Relaxed structures from a DFT study of the Ni adatom on Ni/Si-terminated fluorite NiSi2(331)

They can include metastable forms and reference structures, such as a clean host or a free molecule. Learned potentials proposed many of the starting structures, and made any amorphous part.

The clean face (8 Ni and 15 Si atoms), relaxed in r2SCAN with the first 10 atoms held:
23
Lattice="3.8085 0 0 1.9043 8.3005 0 0 0 24" pbc="T T F"
Ni 1.904 4.806 6.5
Si 3.808 6.116 6.809
Si 1.904 0.437 7.427
Ni 3.808 1.748 7.736
Si 1.904 3.058 8.045
Si 1.904 5.679 8.662
Ni 3.808 6.99 8.971
Si 0 0 9.28
Si 3.808 2.621 9.898
Ni 1.904 3.932 10.207
Si 3.808 5.235 10.488
Si 3.809 7.882 11.118
Ni 3.808 0.903 11.457
Si 1.904 2.225 11.803
Si 1.904 4.802 12.396
Ni 3.808 6.12 12.574
Si 1.904 7.403 12.968
Si 3.808 1.777 13.675
Ni 1.904 3.115 13.946
Si 3.808 4.47 14.288
Si 3.808 6.904 14.82
Ni 1.904 8.229 15.021
Si 1.904 1.207 15.342

A slab (24 Ni and 45 Si atoms), relaxed in r2SCAN with the first 30 atoms held:
69
Lattice="5.7128 -8.3005 0 5.7128 8.3005 0 0 0 24" pbc="T T F"
Ni 3.808 -3.495 6.5
Ni 7.617 -3.495 6.5
Ni 5.713 4.806 6.5
Si 1.904 -2.184 6.809
Si 5.713 -2.184 6.809
Si 9.521 -2.184 6.809
Si 1.904 0.437 7.427
Si 5.713 0.437 7.427
Si 9.521 0.437 7.427
Ni 5.713 -6.553 7.736
Ni 3.809 1.748 7.736
Ni 7.617 1.747 7.736
Si 3.808 -5.242 8.045
Si 7.617 -5.242 8.045
Si 5.713 3.058 8.045
Si 3.809 -2.621 8.662
Si 7.617 -2.621 8.662
Si 5.713 5.679 8.662
Ni 1.904 -1.311 8.971
Ni 5.713 -1.311 8.971
Ni 9.521 -1.311 8.971
Si 0 0 9.28
Si 3.808 0 9.28
Si 7.617 0 9.28
Si 5.713 -5.679 9.898
Si 3.809 2.621 9.898
Si 7.617 2.621 9.898
Ni 3.808 -4.369 10.207
Ni 7.617 -4.369 10.207
Ni 5.713 3.932 10.207
Si 5.713 -3.066 10.488
Si 3.808 5.235 10.488
Si 7.617 5.235 10.488
Si 1.904 -0.42 11.119
Si 5.713 -0.42 11.119
Si 9.521 -0.42 11.119
Ni 5.713 -7.398 11.456
Ni 3.808 0.902 11.456
Ni 7.617 0.902 11.456
Si 1.904 2.224 11.801
Si 5.713 2.224 11.801
Si 9.521 2.224 11.801
Si 3.808 -3.498 12.397
Si 7.617 -3.498 12.397
Si 5.713 4.802 12.397
Ni 1.904 -2.183 12.572
Ni 5.713 -2.183 12.572
Ni 9.521 -2.183 12.572
Si 3.808 -0.901 12.964
Si 7.617 -0.901 12.964
Si 5.713 7.4 12.964
Si 5.713 -6.524 13.674
Si 3.808 1.776 13.674
Si 7.617 1.776 13.674
Ni 3.808 -5.187 13.945
Ni 7.617 -5.187 13.945
Ni 5.713 3.113 13.945
Si 5.713 -3.833 14.286
Si 3.808 4.468 14.286
Si 7.617 4.468 14.286
Si 1.904 -1.397 14.819
Si 5.713 -1.397 14.819
Si 9.521 -1.397 14.819
Ni 3.808 -0.074 15.019
Ni 7.617 -0.075 15.019
Ni 5.713 8.226 15.019
Si 1.904 1.205 15.335
Si 5.713 1.205 15.335
Si 9.521 1.205 15.335

A slab (25 Ni and 45 Si atoms), relaxed in r2SCAN with the first 30 atoms held:
70
Lattice="5.7128 -8.3005 0 5.7128 8.3005 0 0 0 24" pbc="T T F"
Ni 3.808 -3.495 6.5
Ni 7.617 -3.495 6.5
Ni 5.713 4.806 6.5
Si 1.904 -2.184 6.809
Si 5.713 -2.184 6.809
Si 9.521 -2.184 6.809
Si 1.904 0.437 7.427
Si 5.713 0.437 7.427
Si 9.521 0.437 7.427
Ni 5.713 -6.553 7.736
Ni 3.809 1.748 7.736
Ni 7.617 1.747 7.736
Si 3.808 -5.242 8.045
Si 7.617 -5.242 8.045
Si 5.713 3.058 8.045
Si 3.809 -2.621 8.662
Si 7.617 -2.621 8.662
Si 5.713 5.679 8.662
Ni 1.904 -1.311 8.971
Ni 5.713 -1.311 8.971
Ni 9.521 -1.311 8.971
Si 0 0 9.28
Si 3.808 0 9.28
Si 7.617 0 9.28
Si 5.713 -5.679 9.898
Si 3.809 2.621 9.898
Si 7.617 2.621 9.898
Ni 3.808 -4.369 10.207
Ni 7.617 -4.369 10.207
Ni 5.713 3.932 10.207
Si 5.714 -3.062 10.494
Si 3.808 5.238 10.517
Si 7.616 5.238 10.494
Si 1.892 -0.426 11.11
Si 5.724 -0.426 11.11
Si 9.521 -0.424 11.135
Ni 3.808 0.88 11.392
Ni 5.71 -7.399 11.468
Ni 7.62 0.902 11.468
Si 1.899 2.225 11.799
Si 5.717 2.225 11.799
Si 9.521 2.232 11.807
Si 3.808 -3.49 12.399
Si 7.615 -3.489 12.407
Si 5.715 4.812 12.406
Ni 1.904 -2.167 12.577
Ni 5.712 -2.167 12.577
Ni 9.521 -2.183 12.623
Si 3.808 -0.899 12.952
Si 7.615 -0.886 13.002
Si 5.714 7.415 13.003
Si 3.808 1.706 13.473
Si 5.71 -6.51 13.689
Si 7.619 1.79 13.689
Ni 3.808 -5.169 13.947
Ni 7.607 -5.178 13.939
Ni 5.722 3.123 13.939
Si 5.71 -3.813 14.287
Si 7.618 4.488 14.287
Si 3.807 4.51 14.404
Si 1.897 -1.378 14.835
Si 5.719 -1.378 14.835
Si 9.521 -1.357 14.855
Ni 3.808 -0.05 14.992
Ni 7.617 -0.033 15.066
Ni 5.713 8.267 15.066
Si 1.893 1.221 15.415
Si 5.724 1.221 15.415
Si 9.521 1.253 15.361
Ni 3.808 2.464 15.492

A slab (25 Ni and 45 Si atoms), relaxed in r2SCAN with the first 30 atoms held:
70
Lattice="5.7128 -8.3005 0 5.7128 8.3005 0 0 0 24" pbc="T T F"
Ni 3.808 -3.495 6.5
Ni 7.617 -3.495 6.5
Ni 5.713 4.806 6.5
Si 1.904 -2.184 6.809
Si 5.713 -2.184 6.809
Si 9.521 -2.184 6.809
Si 1.904 0.437 7.427
Si 5.713 0.437 7.427
Si 9.521 0.437 7.427
Ni 5.713 -6.553 7.736
Ni 3.809 1.748 7.736
Ni 7.617 1.747 7.736
Si 3.808 -5.242 8.045
Si 7.617 -5.242 8.045
Si 5.713 3.058 8.045
Si 3.809 -2.621 8.662
Si 7.617 -2.621 8.662
Si 5.713 5.679 8.662
Ni 1.904 -1.311 8.971
Ni 5.713 -1.311 8.971
Ni 9.521 -1.311 8.971
Si 0 0 9.28
Si 3.808 0 9.28
Si 7.617 0 9.28
Si 5.713 -5.679 9.898
Si 3.809 2.621 9.898
Si 7.617 2.621 9.898
Ni 3.808 -4.369 10.207
Ni 7.617 -4.369 10.207
Ni 5.713 3.932 10.207
Si 5.71 -3.063 10.505
Si 3.811 5.237 10.505
Si 7.617 5.234 10.484
Si 1.904 -0.429 11.121
Si 5.71 -0.426 11.134
Si 9.524 -0.426 11.134
Ni 7.617 0.926 11.437
Ni 5.714 -7.397 11.462
Ni 3.808 0.903 11.462
Si 1.904 2.219 11.813
Si 5.71 2.229 11.81
Si 9.525 2.229 11.811
Si 7.618 -3.539 12.308
Si 3.806 -3.511 12.41
Si 5.716 4.79 12.41
Ni 1.905 -2.193 12.57
Ni 5.704 -2.19 12.607
Ni 9.531 -2.19 12.607
Si 7.617 -0.825 12.899
Si 3.798 -0.901 12.973
Si 5.724 7.4 12.973
Si 5.713 -6.53 13.693
Si 3.809 1.771 13.693
Si 7.617 1.756 13.685
Ni 3.793 -5.209 13.973
Ni 7.618 -5.2 13.953
Ni 5.729 3.092 13.973
Si 5.641 -3.882 14.347
Si 3.88 4.417 14.346
Si 7.617 4.472 14.305
Ni 7.617 -2.606 14.389
Si 1.905 -1.412 14.816
Si 5.653 -1.383 14.912
Si 9.581 -1.383 14.913
Ni 3.791 -0.079 15.04
Ni 7.618 -0.093 15.004
Ni 5.731 8.222 15.04
Si 1.905 1.202 15.37
Si 5.718 1.174 15.367
Si 9.517 1.174 15.366

A slab (25 Ni and 45 Si atoms), relaxed in r2SCAN with the first 30 atoms held:
70
Lattice="5.7128 -8.3005 0 5.7128 8.3005 0 0 0 24" pbc="T T F"
Ni 3.808 -3.495 6.5
Ni 7.617 -3.495 6.5
Ni 5.713 4.806 6.5
Si 1.904 -2.184 6.809
Si 5.713 -2.184 6.809
Si 9.521 -2.184 6.809
Si 1.904 0.437 7.427
Si 5.713 0.437 7.427
Si 9.521 0.437 7.427
Ni 5.713 -6.553 7.736
Ni 3.809 1.748 7.736
Ni 7.617 1.747 7.736
Si 3.808 -5.242 8.045
Si 7.617 -5.242 8.045
Si 5.713 3.058 8.045
Si 3.809 -2.621 8.662
Si 7.617 -2.621 8.662
Si 5.713 5.679 8.662
Ni 1.904 -1.311 8.971
Ni 5.713 -1.311 8.971
Ni 9.521 -1.311 8.971
Si 0 0 9.28
Si 3.808 0 9.28
Si 7.617 0 9.28
Si 5.713 -5.679 9.898
Si 3.809 2.621 9.898
Si 7.617 2.621 9.898
Ni 3.808 -4.369 10.207
Ni 7.617 -4.369 10.207
Ni 5.713 3.932 10.207
Si 3.809 5.22 10.444
Si 5.716 -3.053 10.504
Si 7.614 5.247 10.504
Si 1.892 -0.403 11.13
Si 5.725 -0.403 11.13
Si 9.521 -0.417 11.119
Ni 5.707 -7.399 11.475
Ni 3.809 0.917 11.45
Ni 7.623 0.901 11.475
Si 1.896 2.225 11.799
Si 5.721 2.225 11.799
Si 9.521 2.234 11.8
Si 3.809 -3.459 12.397
Si 7.604 -3.486 12.372
Si 5.725 4.815 12.372
Ni 9.521 -2.232 12.466
Ni 1.893 -2.144 12.587
Ni 5.725 -2.144 12.587
Si 3.809 -0.876 12.969
Si 7.689 -0.899 13.105
Si 5.64 7.401 13.105
Si 5.726 -6.503 13.671
Si 3.809 1.835 13.663
Si 7.604 1.797 13.671
Ni 7.612 -5.164 13.93
Ni 3.809 -5.14 13.94
Ni 5.718 3.137 13.93
Si 3.809 4.513 14.216
Si 5.727 -3.798 14.283
Si 7.603 4.503 14.283
Ni 9.522 -1.458 14.656
Si 1.88 -1.353 14.827
Si 5.737 -1.353 14.827
Ni 3.808 -0.024 15.012
Ni 5.723 -8.254 15.169
Ni 7.607 0.047 15.169
Si 1.924 1.273 15.343
Si 5.693 1.273 15.343
Si 9.522 1.424 15.363
Si 9.522 -0.495 16.624

A slab (25 Ni and 45 Si atoms), relaxed in r2SCAN with the first 30 atoms held:
70
Lattice="5.7128 -8.3005 0 5.7128 8.3005 0 0 0 24" pbc="T T F"
Ni 3.808 -3.495 6.5
Ni 7.617 -3.495 6.5
Ni 5.713 4.806 6.5
Si 1.904 -2.184 6.809
Si 5.713 -2.184 6.809
Si 9.521 -2.184 6.809
Si 1.904 0.437 7.427
Si 5.713 0.437 7.427
Si 9.521 0.437 7.427
Ni 5.713 -6.553 7.736
Ni 3.809 1.748 7.736
Ni 7.617 1.747 7.736
Si 3.808 -5.242 8.045
Si 7.617 -5.242 8.045
Si 5.713 3.058 8.045
Si 3.809 -2.621 8.662
Si 7.617 -2.621 8.662
Si 5.713 5.679 8.662
Ni 1.904 -1.311 8.971
Ni 5.713 -1.311 8.971
Ni 9.521 -1.311 8.971
Si 0 0 9.28
Si 3.808 0 9.28
Si 7.617 0 9.28
Si 5.713 -5.679 9.898
Si 3.809 2.621 9.898
Si 7.617 2.621 9.898
Ni 3.808 -4.369 10.207
Ni 7.617 -4.369 10.207
Ni 5.713 3.932 10.207
Si 5.713 -3.065 10.49
Si 3.809 5.236 10.49
Si 7.617 5.234 10.493
Si 1.904 -0.427 11.125
Si 5.71 -0.416 11.119
Si 9.524 -0.416 11.119
Ni 5.719 -7.4 11.45
Ni 3.802 0.901 11.45
Ni 7.617 0.903 11.45
Si 1.904 2.232 11.805
Si 5.709 2.215 11.794
Si 9.525 2.214 11.794
Si 3.815 -3.504 12.397
Si 7.617 -3.475 12.388
Si 5.707 4.797 12.397
Ni 1.904 -2.194 12.591
Ni 5.706 -2.173 12.573
Ni 9.529 -2.173 12.573
Si 3.806 -0.889 12.976
Si 7.617 -0.9 12.961
Si 5.715 7.412 12.976
Si 5.726 -6.53 13.667
Si 3.795 1.771 13.667
Si 7.617 1.762 13.671
Ni 3.818 -5.209 13.936
Ni 7.617 -5.139 13.943
Ni 5.704 3.091 13.936
Si 5.699 -3.819 14.293
Si 7.617 4.401 14.284
Si 3.822 4.481 14.294
Si 1.905 -1.528 14.812
Si 5.695 -1.397 14.83
Si 9.538 -1.397 14.83
Ni 3.796 -0.061 15.04
Ni 7.617 -0.079 15.018
Ni 5.725 8.239 15.04
Si 5.709 1.197 15.348
Si 9.525 1.196 15.348
Si 1.905 1.396 15.366
Ni 1.903 -0.336 16.619

A slab (25 Ni and 45 Si atoms), relaxed in r2SCAN with the first 30 atoms held:
70
Lattice="5.7128 -8.3005 0 5.7128 8.3005 0 0 0 24" pbc="T T F"
Ni 3.808 -3.495 6.5
Ni 7.617 -3.495 6.5
Ni 5.713 4.806 6.5
Si 1.904 -2.184 6.809
Si 5.713 -2.184 6.809
Si 9.521 -2.184 6.809
Si 1.904 0.437 7.427
Si 5.713 0.437 7.427
Si 9.521 0.437 7.427
Ni 5.713 -6.553 7.736
Ni 3.809 1.748 7.736
Ni 7.617 1.747 7.736
Si 3.808 -5.242 8.045
Si 7.617 -5.242 8.045
Si 5.713 3.058 8.045
Si 3.809 -2.621 8.662
Si 7.617 -2.621 8.662
Si 5.713 5.679 8.662
Ni 1.904 -1.311 8.971
Ni 5.713 -1.311 8.971
Ni 9.521 -1.311 8.971
Si 0 0 9.28
Si 3.808 0 9.28
Si 7.617 0 9.28
Si 5.713 -5.679 9.898
Si 3.809 2.621 9.898
Si 7.617 2.621 9.898
Ni 3.808 -4.369 10.207
Ni 7.617 -4.369 10.207
Ni 5.713 3.932 10.207
Si 5.714 -3.067 10.486
Si 3.808 5.234 10.485
Si 7.617 5.241 10.508
Si 1.904 -0.463 11.036
Si 5.714 -0.43 11.13
Si 9.52 -0.43 11.13
Ni 5.691 -7.398 11.456
Ni 3.83 0.903 11.456
Ni 7.617 0.895 11.458
Si 5.714 2.223 11.816
Si 9.52 2.223 11.816
Si 1.904 2.283 11.755
Si 3.799 -3.493 12.407
Si 7.617 -3.539 12.425
Si 5.722 4.808 12.407
Ni 1.904 -2.165 12.6
Ni 5.742 -2.216 12.577
Ni 9.492 -2.216 12.577
Si 3.888 -0.942 12.994
Si 7.617 -0.905 12.972
Si 5.633 7.359 12.994
Ni 1.904 0.445 13.139
Si 7.617 1.772 13.667
Si 5.671 -6.498 13.767
Si 3.85 1.802 13.767
Ni 3.783 -5.167 13.963
Ni 7.617 -5.214 13.998
Ni 5.738 3.133 13.963
Si 5.715 -3.852 14.299
Si 3.807 4.449 14.299
Si 7.617 4.505 14.309
Si 5.728 -1.42 14.832
Si 9.507 -1.42 14.831
Si 1.905 -1.401 14.997
Ni 7.617 -0.081 15.03
Ni 3.838 -0.094 15.051
Ni 5.684 8.207 15.051
Si 5.731 1.218 15.357
Si 9.504 1.218 15.357
Si 1.905 1.175 15.526

A slab (25 Ni and 45 Si atoms), relaxed in r2SCAN with the first 30 atoms held:
70
Lattice="5.7128 -8.3005 0 5.7128 8.3005 0 0 0 24" pbc="T T F"
Ni 3.808 -3.495 6.5
Ni 7.617 -3.495 6.5
Ni 5.713 4.806 6.5
Si 1.904 -2.184 6.809
Si 5.713 -2.184 6.809
Si 9.521 -2.184 6.809
Si 1.904 0.437 7.427
Si 5.713 0.437 7.427
Si 9.521 0.437 7.427
Ni 5.713 -6.553 7.736
Ni 3.809 1.748 7.736
Ni 7.617 1.747 7.736
Si 3.808 -5.242 8.045
Si 7.617 -5.242 8.045
Si 5.713 3.058 8.045
Si 3.809 -2.621 8.662
Si 7.617 -2.621 8.662
Si 5.713 5.679 8.662
Ni 1.904 -1.311 8.971
Ni 5.713 -1.311 8.971
Ni 9.521 -1.311 8.971
Si 0 0 9.28
Si 3.808 0 9.28
Si 7.617 0 9.28
Si 5.713 -5.679 9.898
Si 3.809 2.621 9.898
Si 7.617 2.621 9.898
Ni 3.808 -4.369 10.207
Ni 7.617 -4.369 10.207
Ni 5.713 3.932 10.207
Si 5.713 -3.064 10.492
Si 3.803 5.228 10.479
Si 7.617 5.236 10.497
Si 1.923 -0.428 11.127
Si 5.707 -0.381 11.115
Si 9.513 -0.429 11.111
Ni 5.718 -7.428 11.422
Ni 3.803 0.92 11.465
Ni 7.629 0.914 11.472
Si 1.911 2.232 11.797
Si 5.706 2.223 11.815
Si 9.541 2.223 11.817
Si 3.824 -3.504 12.421
Si 7.599 -3.467 12.351
Si 5.714 4.795 12.394
Ni 1.913 -2.189 12.592
Ni 9.503 -2.194 12.552
Ni 5.71 -2.138 12.553
Si 5.694 7.343 12.947
Si 3.8 -0.884 12.965
Si 7.617 -0.886 12.986
Si 5.76 -6.698 13.57
Si 7.635 1.806 13.7
Si 3.713 1.801 13.799
Ni 7.577 -5.073 13.886
Ni 5.728 3.114 13.939
Ni 3.902 -5.207 13.986
Si 5.73 -3.722 14.307
Si 3.815 4.435 14.262
Si 7.637 4.487 14.313
Si 9.424 -1.495 14.815
Si 5.711 -1.369 14.826
Si 1.889 -1.323 14.854
Ni 11.256 -0.242 15.02
Ni 3.854 -0.108 15.019
Ni 1.761 1.127 15.04
Ni 7.597 -0.056 15.058
Si 5.703 1.249 15.352
Si 9.498 1.193 15.38
Si 5.845 -5.724 15.822
